Relaxed surfaces of MgLiSnNaSe4 (P21)

Miller indices refer to the conventional cell with roughly a = 8.7 Å, b = 7.0 Å, c = 7.4 Å, beta = 90.2°. A slab's termination, or an adsorbate's site, needn't be the most stable one. Unless it was free, the lattice is the bulk crystal's, which may come from another functional.

A (101) slab (4 Li, 4 Mg, 4 Na, 16 Se and 4 Sn atoms), relaxed in r2SCAN+rVV10:
32
Lattice="6.8317 0 0 0 11.458 0 0 0 25.4252" pbc="T T F"
Se 6.3 9.753 7.544
Na 3.413 9.7 7.623
Se 2.585 7.019 7.995
Mg 0.222 7.605 8.596
Se 6.024 2.151 8.926
Li 3.579 2.183 9.304
Sn 6.814 11.344 9.458
Se 2.531 11.378 9.726
Se 5.928 5.938 10.082
Sn 3.397 6.177 10.23
Se 2.46 3.91 10.65
Li 6.786 3.629 10.837
Se 5.971 10.214 11.63
Mg 3.364 10.088 11.769
Se 2.758 7.652 12.218
Na 6.703 7.455 12.369
Na 3.287 2.795 13.057
Se 6.173 2.598 13.207
Mg 6.78 0.162 13.657
Se 2.555 0.037 13.796
Li 3.37 6.621 14.588
Se 5.876 6.341 14.775
Sn 6.813 4.073 15.195
Se 2.512 4.312 15.343
Se 5.947 10.331 15.699
Sn 3.398 10.364 15.967
Li 0.164 8.068 16.121
Se 2.608 8.099 16.5
Mg 3.637 2.645 16.829
Se 6.001 3.231 17.431
Na 6.829 0.55 17.802
Se 2.885 0.498 17.881

A (10-1) slab (4 Li, 4 Mg, 4 Na, 16 Se and 4 Sn atoms), relaxed in r2SCAN+rVV10:
32
Lattice="6.8317 0 0 0 11.5655 0 0 0 25.015" pbc="T T F"
Se 6.279 2.643 7.35
Na 3.425 3.005 7.488
Se 2.534 5.681 7.841
Li 0.165 4.922 8.16
Se 6.064 10.266 8.742
Sn 6.783 1.14 9.26
Se 2.519 1.108 9.421
Mg 3.65 10.464 9.418
Se 5.96 6.458 9.9
Sn 3.433 6.27 10.054
Mg 6.804 8.729 10.716
Se 2.573 8.622 10.754
Se 5.868 1.766 11.5
Li 3.399 2.243 11.545
Na 6.702 4.454 11.751
Se 2.749 4.713 11.958
Se 6.165 9.601 13.057
Na 3.286 9.86 13.264
Li 6.815 0.506 13.47
Se 2.452 0.983 13.515
Mg 3.388 5.586 14.299
Se 5.989 5.692 14.261
Sn 0.017 8.045 14.961
Se 2.544 7.856 15.115
Se 5.935 1.641 15.594
Mg 0.234 3.85 15.597
Sn 3.367 1.609 15.755
Se 2.648 4.048 16.273
Li 3.581 9.392 16.855
Se 5.949 8.633 17.174
Na 0.009 11.309 17.527
Se 2.863 0.106 17.665
